Relaxed surfaces of TiMoCo2Ge2 (P-4m2)

Miller indices refer to the conventional cell with roughly a = 3.9 Å, c = 5.6 Å. A slab's termination, or an adsorbate's site, needn't be the most stable one. Unless it was free, the lattice is the bulk crystal's, which may come from another functional.

A (101) slab (10 Co, 10 Ge, 5 Mo and 5 Ti atoms), relaxed in r2SCAN+rVV10 with the first 10 atoms held:
30
Lattice="3.9401 0 0 0 6.8138 0 0 0 29.1654" pbc="T T F"
Ge 1.97 3.396 12.172
Ge 0 6.803 12.172
Ti 0 2.257 13.779
Mo 1.97 5.664 13.779
Co 1.97 3.431 14.611
Co 0 6.758 14.554
Ge 1.97 1.118 15.386
Ge 0 4.525 15.386
Mo 1.97 3.386 16.994
Ti 0 6.793 16.994
Ti 0 0.006 7.413
Mo 1.97 3.409 7.429
Co 0 4.509 8.096
Co 1.97 1.182 8.174
Ge 0 2.272 8.927
Ge 1.97 5.683 8.93
Mo 1.97 1.12 10.572
Ti 0 4.539 10.562
Co 0 2.222 11.322
Co 1.97 5.711 11.38
Co 0 4.48 17.75
Co 1.97 1.154 17.813
Ge 0 2.244 18.598
Ge 1.97 5.658 18.584
Mo 1.97 1.111 20.242
Ti 0 4.523 20.213
Co 0 2.216 20.968
Co 1.97 5.687 20.999
Ge 1.97 3.401 21.581
Ge 0 6.774 21.633

A (112) slab (12 Co, 12 Ge, 6 Mo and 6 Ti atoms), relaxed in r2SCAN+rVV10:
36
Lattice="5.5721 0 0 0 7.871 0 0 0 24.6081" pbc="T T F"
Ge 2.701 7.851 7.235
Ti 0.05 3.921 7.414
Co 4.203 1.913 7.464
Ge 2.946 3.921 7.472
Co 4.19 5.934 7.511
Mo 0.02 7.846 7.464
Ti 2.798 1.916 9.311
Co 1.366 3.952 9.346
Mo 2.762 5.916 9.331
Co 1.35 7.82 9.312
Ge 0.003 1.962 9.373
Ge 5.56 5.876 9.369
Ge 2.769 3.914 11.297
Mo 5.555 3.917 11.326
Co 4.168 5.85 11.291
Ge 2.771 7.853 11.319
Ti 5.553 7.851 11.336
Co 4.17 1.984 11.364
Co 1.384 3.878 13.244
Co 1.382 0.012 13.318
Mo 2.769 1.945 13.282
Ge 5.555 1.948 13.311
Ti 2.767 5.882 13.272
Ge 5.557 5.88 13.289
Ge 2.789 3.9 15.235
Ge 2.774 7.857 15.239
Co 4.152 1.91 15.262
Ti 0.012 3.946 15.297
Co 4.136 5.913 15.296
Mo 5.548 7.817 15.277
Ge 0.16 1.941 17.136
Co 1.417 3.949 17.144
Mo 2.806 5.887 17.144
Co 1.404 7.799 17.097
Ti 2.836 1.941 17.194
Ge 5.487 5.882 17.373

A (001) slab (6 Co, 6 Ge, 3 Mo and 3 Ti atoms), relaxed in r2SCAN+rVV10 with the first 6 atoms held:
18
Lattice="3.9401 0 0 0 3.9401 0 0 0 29.9386" pbc="T T F"
Co 0 1.97 12.909
Ge 0 0 14.25
Mo 1.97 1.97 14.25
Co 1.97 0 15.591
Ti 0 0 17.029
Ge 1.97 1.97 17.029
Co 0 1.97 7.42
Ge 0 0 8.613
Mo 1.97 1.97 8.734
Co 1.97 0 10.03
Ti 0 0 11.45
Ge 1.97 1.97 11.479
Co 0 1.97 18.485
Ge 0 0 19.818
Mo 1.97 1.97 19.807
Co 1.97 0 21.149
Ti 0 0 22.573
Ge 1.97 1.97 22.619

A (100) slab (8 Co, 8 Ge, 4 Mo and 4 Ti atoms), relaxed in r2SCAN+rVV10 with the first 12 atoms held:
24
Lattice="3.9401 0 0 0 5.5591 0 0 0 28.4902" pbc="T T F"
Ti 0 0 11.29
Co 1.97 1.439 11.29
Ge 0 2.78 11.29
Ge 1.97 0 13.26
Mo 1.97 2.78 13.26
Co 0 4.12 13.26
Ti 0 0 15.23
Co 1.97 1.439 15.23
Ge 0 2.78 15.23
Ge 1.97 0 17.2
Mo 1.97 2.78 17.2
Co 0 4.12 17.2
Ge 0 2.654 7.358
Ti 0 5.497 7.381
Co 1.97 1.383 7.465
Mo 1.97 2.783 9.304
Co 0 4.139 9.294
Ge 1.97 5.545 9.342
Co 1.97 1.462 19.178
Ge 0 2.779 19.167
Ti 0 5.536 19.223
Mo 1.97 2.724 21.063
Co 0 4.094 21.079
Ge 1.97 0.017 21.233

A (201) slab (12 Co, 12 Ge, 6 Mo and 6 Ti atoms), relaxed in r2SCAN+rVV10 with the first 14 atoms held:
36
Lattice="3.9401 0 0 0 11.7957 0 0 0 25.8413" pbc="T T F"
Ge 1.97 4.582 11.064
Ti 0 10.48 11.064
Co 1.97 0.04 11.544
Ge 0 1.304 11.992
Mo 1.97 7.202 11.992
Co 0 8.465 12.44
Ti 0 3.924 12.921
Ge 1.97 9.822 12.921
Co 1.97 5.28 13.401
Mo 1.97 0.646 13.849
Ge 0 6.544 13.849
Co 0 1.91 14.297
Ge 1.97 3.266 14.778
Ti 0 9.164 14.778
Ti 0 11.729 7.442
Co 1.97 1.24 7.931
Ge 0 2.521 8.251
Mo 1.97 8.506 8.363
Co 0 9.742 8.725
Ti 0 5.213 9.195
Ge 1.97 11.093 9.224
Co 1.97 6.59 9.684
Mo 1.97 1.98 10.13
Ge 0 7.814 10.116
Co 0 3.268 10.56
Co 1.97 10.531 15.249
Ge 0 11.781 15.688
Mo 1.97 5.911 15.764
Co 0 7.169 16.175
Ti 0 2.551 16.685
Ge 1.97 8.477 16.662
Co 1.97 3.896 17.084
Ge 0 5.116 17.382
Mo 1.97 10.983 17.439
Co 0 0.481 17.938
Ge 1.97 1.768 18.277
